Relaxed point defects in Si65Sb4Ge6 (R3)

Each is one defect in a periodic cell, named by the atoms that it adds and removes. Nearby atoms may have rearranged, and its site needn't be the most stable one. Unless it was free, the lattice is the bulk crystal's, which may come from another functional.

P in place of one Si atom (Ge12PSb8Si129, charge +1), relaxed in r2SCAN:
150
Lattice="8.4608 -4.8848 12.6881 -8.4608 -4.8848 12.6881 0 -9.7697 -12.6881" pbc="T T T"
P 0.002 -9.768 -10.374
Ge 1.32 -11.567 -7.141
Ge -2.223 -10.021 -7.142
Ge 0.896 -7.72 -7.14
Si -0.924 -11.873 -6.361
Si 2.268 -9.522 -6.361
Si -1.357 -7.929 -6.364
Si -0.971 -12.011 -4.016
Si 2.427 -9.49 -4.017
Si -1.457 -7.808 -4.019
Si -3.168 -12.115 -3.16
Si 3.612 -11.342 -3.159
Sb -0.001 -9.771 -3.179
Si -0.446 -5.86 -3.161
Si 0.407 -13.591 -0.796
Si -3.1 -12.078 -0.796
Si 3.549 -11.302 -0.795
Si -3.51 -8.206 -0.796
Si 3.105 -7.509 -0.794
Si -0.442 -5.929 -0.797
Si 0 -9.77 -0.597
Si -1.8 -13.891 -0.016
Si 4.819 -13.102 0.021
Si -5.291 -12.278 0.025
Si 1.348 -11.591 0.007
Si -2.254 -10.029 0.004
Si 4.465 -9.274 -0.015
Si 0.899 -7.696 0.007
Si -2.663 -6.149 -0.017
Si 0.48 -3.94 0.024
Si -1.789 -13.871 2.345
Si 4.448 -9.268 2.345
Si -2.656 -6.168 2.344
Si 1.792 -15.406 2.425
Si 4.915 -13.123 2.382
Si -5.358 -12.349 2.384
Si 1.348 -11.582 2.364
Si -2.243 -10.03 2.36
Si -5.775 -8.501 2.424
Si 0.896 -7.694 2.362
Si 3.987 -5.401 2.42
Si 0.446 -3.839 2.384
Si 6.327 -14.896 3.142
Si -7.599 -12.688 3.144
Si -0.898 -11.836 3.094
Si 5.78 -11.06 3.149
Si 2.235 -9.514 3.091
Si -1.34 -7.965 3.091
Si -1.778 -4.122 3.15
Si 1.274 -1.731 3.143
Si -0.445 -15.636 3.178
Si -4.005 -14.134 3.152
Si 2.69 -13.365 3.206
Si -4.455 -10.305 3.208
Si 5.298 -7.225 3.18
Si -4.856 -6.455 3.18
Si 1.768 -5.644 3.207
Si -0.437 -15.687 5.542
Si -3.999 -14.15 5.519
Si 5.79 -11.04 5.516
Si 5.348 -7.194 5.543
Si -4.906 -6.427 5.544
Si -1.796 -4.123 5.515
Si 2.665 -13.357 5.565
Si -4.443 -10.279 5.567
Si 1.787 -5.661 5.566
Sb -0.78 -11.548 5.689
Sb 1.924 -9.546 5.687
Sb -1.144 -8.217 5.683
Si -2.655 -15.921 6.33
Si 6.66 -8.998 6.33
Si -4.002 -4.395 6.329
Ge 3.96 -15.198 6.36
Si 0.486 -13.704 6.381
Si -3.208 -12.116 6.379
Si 3.629 -11.372 6.38
Ge -6.683 -10.491 6.365
Si -3.641 -8.226 6.375
Si 3.162 -7.389 6.38
Si -0.422 -5.829 6.374
Ge 2.721 -3.618 6.363
Si 0.005 -9.77 8.465
Si 0.909 -17.467 8.698
Si -2.65 -15.927 8.693
Si 0.47 -13.623 8.741
Si -3.095 -12.059 8.735
Si 3.529 -11.304 8.738
Si 6.659 -8.988 8.694
Si -3.566 -8.254 8.735
Si 3.102 -7.435 8.738
Si -7.12 -6.705 8.7
Si -0.434 -5.947 8.733
Si 6.217 -5.133 8.697
Si -4.004 -4.395 8.692
Si 3.997 -15.171 8.765
Si -6.674 -10.529 8.77
Si 2.681 -3.607 8.769
Si -1.328 -17.731 9.415
Si 1.273 -11.503 9.449
Si -2.132 -10.013 9.445
Si 0.865 -7.804 9.446
Si 7.556 -6.945 9.416
Si -6.226 -4.638 9.415
Si 1.778 -15.429 9.549
Si -1.767 -13.882 9.489
Si 4.847 -13.097 9.538
Si -5.303 -12.309 9.54
Si 4.44 -9.245 9.489
Si -5.784 -8.48 9.545
Si -2.675 -6.191 9.486
Si 4.015 -5.404 9.548
Si 0.454 -3.912 9.537
Si 1.796 -15.432 11.91
Si -1.793 -13.879 11.853
Ge 1.323 -11.574 11.856
Ge -2.228 -10.02 11.854
Si 4.448 -9.269 11.854
Si -5.798 -8.482 11.906
Ge 0.9 -7.713 11.854
Si -2.659 -6.166 11.851
Si 4.013 -5.386 11.909
Sb -1.157 -17.96 11.994
Sb 7.665 -6.691 11.996
Sb -6.504 -4.664 11.994
Si 2.253 -9.524 12.65
Si -1.346 -7.941 12.648
Si -0.422 -15.59 12.702
Ge 2.717 -13.383 12.71
Si -0.918 -11.859 12.651
Ge -4.49 -10.312 12.708
Si 5.245 -7.235 12.705
Si -4.824 -6.494 12.706
Ge 1.775 -5.614 12.713
Si -0.969 -12.015 14.995
Si 2.429 -9.485 14.994
Si -1.462 -7.808 14.993
Si -0.448 -15.731 15.062
Si 5.386 -7.177 15.063
Si -4.937 -6.4 15.065
Sb 0 -9.771 15.839
Si 0.457 -13.693 15.873
Si -3.626 -8.208 15.873
Si 3.167 -7.415 15.875
Si 0.403 -13.591 18.228
Si -3.509 -8.201 18.228
Si 3.107 -7.513 18.23
Si -0.002 -9.769 18.421
Si 1.349 -11.59 19.029
Si -2.255 -10.03 19.027
Si 0.897 -7.696 19.029
